Relaxed structures: Sn(100) on Sr-ended SrSnO3(010) (orthorhombic perovskite structure)

The metal film is strained to fit the substrate, and the learned potential PET-MAD placed it. DFT then relaxed the substrate's upper half and the film's two nearest planes, with the rest of the film rigid.

The strained film alone (56 Sn atoms), relaxed in r2SCAN+rVV10:
56
Lattice="0 5.7132 0 -22.8128 0 0 0 0 37.2021" pbc="T T F"
Sn -19.125 5.707 22.645
Sn -12.647 0.007 22.689
Sn -9.337 0.003 22.662
Sn -6.105 0.001 22.732
Sn -22.406 5.71 22.724
Sn -2.847 5.709 22.725
Sn -1.725 2.852 22.777
Sn -15.91 5.709 22.759
Sn -18.054 2.85 22.887
Sn -14.836 2.852 22.871
Sn -11.575 2.862 22.882
Sn -8.225 2.86 22.919
Sn -4.982 2.858 22.857
Sn -21.314 2.854 22.972
Sn -9.755 0.001 25.59
Sn -19.524 5.71 25.599
Sn -13.017 5.712 25.631
Sn -6.483 0.001 25.663
Sn -3.223 0 25.663
Sn -17.296 2.855 25.73
Sn -14.055 2.855 25.719
Sn -10.8 2.858 25.729
Sn -4.294 2.856 25.725
Sn -1.016 2.854 25.671
Sn -22.806 5.711 25.651
Sn -16.277 5.712 25.672
Sn -20.532 2.854 25.776
Sn -7.515 2.857 25.768
Sn -22.125 0 28.628
Sn -18.866 0 28.628
Sn -15.607 0 28.628
Sn -12.348 0 28.628
Sn -9.089 0 28.628
Sn -5.83 0 28.628
Sn -2.571 0 28.628
Sn -21.31 2.857 28.628
Sn -18.051 2.857 28.628
Sn -14.792 2.857 28.628
Sn -11.533 2.857 28.628
Sn -8.274 2.857 28.628
Sn -5.015 2.857 28.628
Sn -1.756 2.857 28.628
Sn -19.681 0 31.562
Sn -16.422 0 31.562
Sn -13.163 0 31.562
Sn -9.904 0 31.562
Sn -6.645 0 31.562
Sn -3.386 0 31.562
Sn -0.127 0 31.562
Sn -20.495 2.857 31.562
Sn -17.236 2.857 31.562
Sn -13.977 2.857 31.562
Sn -10.719 2.857 31.562
Sn -7.46 2.857 31.562
Sn -4.201 2.857 31.562
Sn -0.942 2.857 31.562

The substrate's slab alone (96 O, 32 Sn and 32 Sr atoms), relaxed in r2SCAN+rVV10:
160
Lattice="0 5.7132 0 -22.8128 0 0 0 0 37.2021" pbc="T T F"
O -21.161 1.223 5.5
O -15.458 1.223 5.5
O -9.755 1.223 5.5
O -4.052 1.223 5.5
O -21.612 4.08 5.502
O -15.909 4.08 5.502
O -10.206 4.08 5.502
O -4.503 4.08 5.502
Sn -22.762 0.02 5.772
Sn -17.059 0.02 5.772
Sn -11.355 0.02 5.772
Sn -5.652 0.02 5.772
Sn -20.012 2.876 5.772
Sn -14.309 2.876 5.772
Sn -8.606 2.876 5.772
Sn -2.902 2.876 5.772
O -18.409 1.556 5.961
O -12.706 1.556 5.961
O -7.003 1.556 5.961
O -1.3 1.556 5.961
O -18.662 4.413 5.962
O -12.959 4.413 5.962
O -7.255 4.413 5.962
O -1.552 4.413 5.962
Sr -19.92 0.133 7.699
Sr -14.216 0.133 7.699
Sr -8.513 0.133 7.699
Sr -2.81 0.133 7.699
Sr -17.152 2.99 7.7
Sr -11.449 2.99 7.7
Sr -5.745 2.99 7.7
Sr -0.042 2.99 7.7
O -20.323 2.801 7.757
O -14.619 2.801 7.757
O -8.916 2.801 7.757
O -3.213 2.801 7.757
O -22.453 5.659 7.757
O -16.749 5.659 7.757
O -11.046 5.659 7.757
O -5.343 5.659 7.757
O -18.349 1.611 9.466
O -12.646 1.611 9.466
O -6.943 1.611 9.466
O -1.24 1.611 9.466
O -18.723 4.468 9.465
O -13.02 4.468 9.465
O -7.317 4.468 9.465
O -1.613 4.468 9.465
Sn -19.957 2.853 9.778
Sn -14.254 2.853 9.778
Sn -8.551 2.853 9.778
Sn -2.848 2.853 9.778
Sn -17.115 5.71 9.778
Sn -11.411 5.71 9.778
Sn -5.708 5.71 9.778
Sn -0.005 5.71 9.778
O -21.197 1.237 10.038
O -15.494 1.237 10.038
O -9.791 1.237 10.038
O -4.087 1.237 10.038
O -21.578 4.093 10.038
O -15.875 4.093 10.038
O -10.172 4.093 10.038
O -4.469 4.093 10.038
O -17.494 0.074 11.784
O -11.791 0.074 11.784
O -6.088 0.074 11.784
O -0.384 0.074 11.784
Sr -22.782 2.703 11.784
Sr -17.078 2.703 11.784
Sr -11.375 2.703 11.784
Sr -5.672 2.703 11.784
O -19.577 2.931 11.784
O -13.874 2.931 11.784
O -8.171 2.931 11.784
O -2.467 2.931 11.784
Sr -19.992 5.56 11.784
Sr -14.289 5.56 11.784
Sr -8.586 5.56 11.784
Sr -2.883 5.56 11.784
O -21.2 1.242 13.519
O -15.496 1.242 13.519
O -9.793 1.242 13.519
O -4.09 1.242 13.519
O -21.575 4.099 13.518
O -15.871 4.099 13.518
O -10.168 4.099 13.518
O -4.465 4.099 13.518
Sn -17.112 0 13.804
Sn -11.408 0 13.804
Sn -5.705 0 13.804
Sn -0.002 0 13.804
Sn -19.959 2.857 13.804
Sn -14.256 2.857 13.804
Sn -8.553 2.857 13.804
Sn -2.85 2.857 13.804
O -18.345 1.616 14.075
O -12.642 1.616 14.075
O -6.939 1.616 14.075
O -1.236 1.616 14.075
O -18.726 4.473 14.075
O -13.022 4.473 14.075
O -7.319 4.473 14.075
O -1.616 4.473 14.075
Sr -19.938 0.158 15.802
Sr -14.235 0.158 15.802
Sr -8.532 0.158 15.802
Sr -2.829 0.158 15.802
O -20.323 2.777 15.823
O -14.62 2.777 15.823
O -8.917 2.777 15.823
O -3.214 2.777 15.823
Sr -17.133 3.015 15.802
Sr -11.43 3.015 15.802
Sr -5.727 3.015 15.802
Sr -0.024 3.015 15.802
O -22.451 5.634 15.823
O -16.748 5.634 15.823
O -11.045 5.634 15.823
O -5.342 5.634 15.823
O -18.292 1.662 17.58
O -12.588 1.662 17.58
O -6.885 1.662 17.58
O -1.182 1.662 17.58
O -18.78 4.518 17.58
O -13.077 4.518 17.58
O -7.373 4.518 17.58
O -1.67 4.518 17.58
Sn -19.971 2.842 17.861
Sn -14.268 2.842 17.861
Sn -8.564 2.842 17.861
Sn -2.861 2.842 17.861
Sn -22.804 5.698 17.861
Sn -17.101 5.698 17.861
Sn -11.397 5.698 17.861
Sn -5.694 5.698 17.861
O -21.128 1.161 18.068
O -15.424 1.161 18.068
O -9.721 1.161 18.068
O -4.018 1.161 18.068
O -21.647 4.017 18.068
O -15.944 4.017 18.068
O -10.241 4.017 18.068
O -4.537 4.017 18.068
Sr -17.2 2.662 19.706
Sr -11.496 2.662 19.706
Sr -5.793 2.662 19.706
Sr -0.09 2.662 19.706
Sr -19.872 5.518 19.706
Sr -14.169 5.518 19.706
Sr -8.466 5.518 19.706
Sr -2.763 5.518 19.706
O -17.404 0.094 19.871
O -11.701 0.094 19.871
O -5.998 0.094 19.871
O -0.295 0.094 19.871
O -19.667 2.951 19.871
O -13.964 2.951 19.871
O -8.261 2.951 19.871
O -2.558 2.951 19.871

The strained film alone (56 Sn atoms), relaxed in r2SCAN+rVV10:
56
Lattice="0 5.7132 0 -22.8128 0 0 0 0 37.2021" pbc="T T F"
Sn -22.519 0.228 22.206
Sn -19.26 0.228 22.206
Sn -16.001 0.228 22.206
Sn -12.742 0.228 22.206
Sn -9.483 0.228 22.206
Sn -6.224 0.228 22.206
Sn -2.965 0.228 22.206
Sn -21.42 3.085 22.206
Sn -18.161 3.085 22.206
Sn -14.902 3.085 22.206
Sn -11.643 3.085 22.206
Sn -8.384 3.085 22.206
Sn -5.125 3.085 22.206
Sn -1.866 3.085 22.206
Sn -19.793 0.235 25.092
Sn -16.534 0.235 25.092
Sn -13.275 0.235 25.092
Sn -10.016 0.235 25.092
Sn -6.757 0.235 25.092
Sn -3.498 0.235 25.092
Sn -0.239 0.235 25.092
Sn -20.891 3.092 25.092
Sn -17.633 3.092 25.092
Sn -14.373 3.092 25.092
Sn -11.114 3.092 25.092
Sn -7.856 3.092 25.092
Sn -4.597 3.092 25.092
Sn -1.338 3.092 25.092
Sn -22.375 0.234 28.03
Sn -19.116 0.234 28.03
Sn -15.857 0.234 28.03
Sn -12.598 0.234 28.03
Sn -9.339 0.234 28.03
Sn -6.08 0.234 28.03
Sn -2.821 0.234 28.03
Sn -21.56 3.091 28.03
Sn -18.301 3.091 28.03
Sn -15.042 3.091 28.03
Sn -11.783 3.091 28.03
Sn -8.524 3.091 28.03
Sn -5.266 3.091 28.03
Sn -2.006 3.091 28.03
Sn -19.931 0.234 30.963
Sn -16.672 0.234 30.963
Sn -13.413 0.234 30.963
Sn -10.154 0.234 30.963
Sn -6.895 0.234 30.963
Sn -3.636 0.234 30.963
Sn -0.377 0.234 30.963
Sn -20.746 3.091 30.963
Sn -17.487 3.091 30.963
Sn -14.228 3.091 30.963
Sn -10.969 3.091 30.963
Sn -7.71 3.091 30.963
Sn -4.451 3.091 30.963
Sn -1.192 3.091 30.963
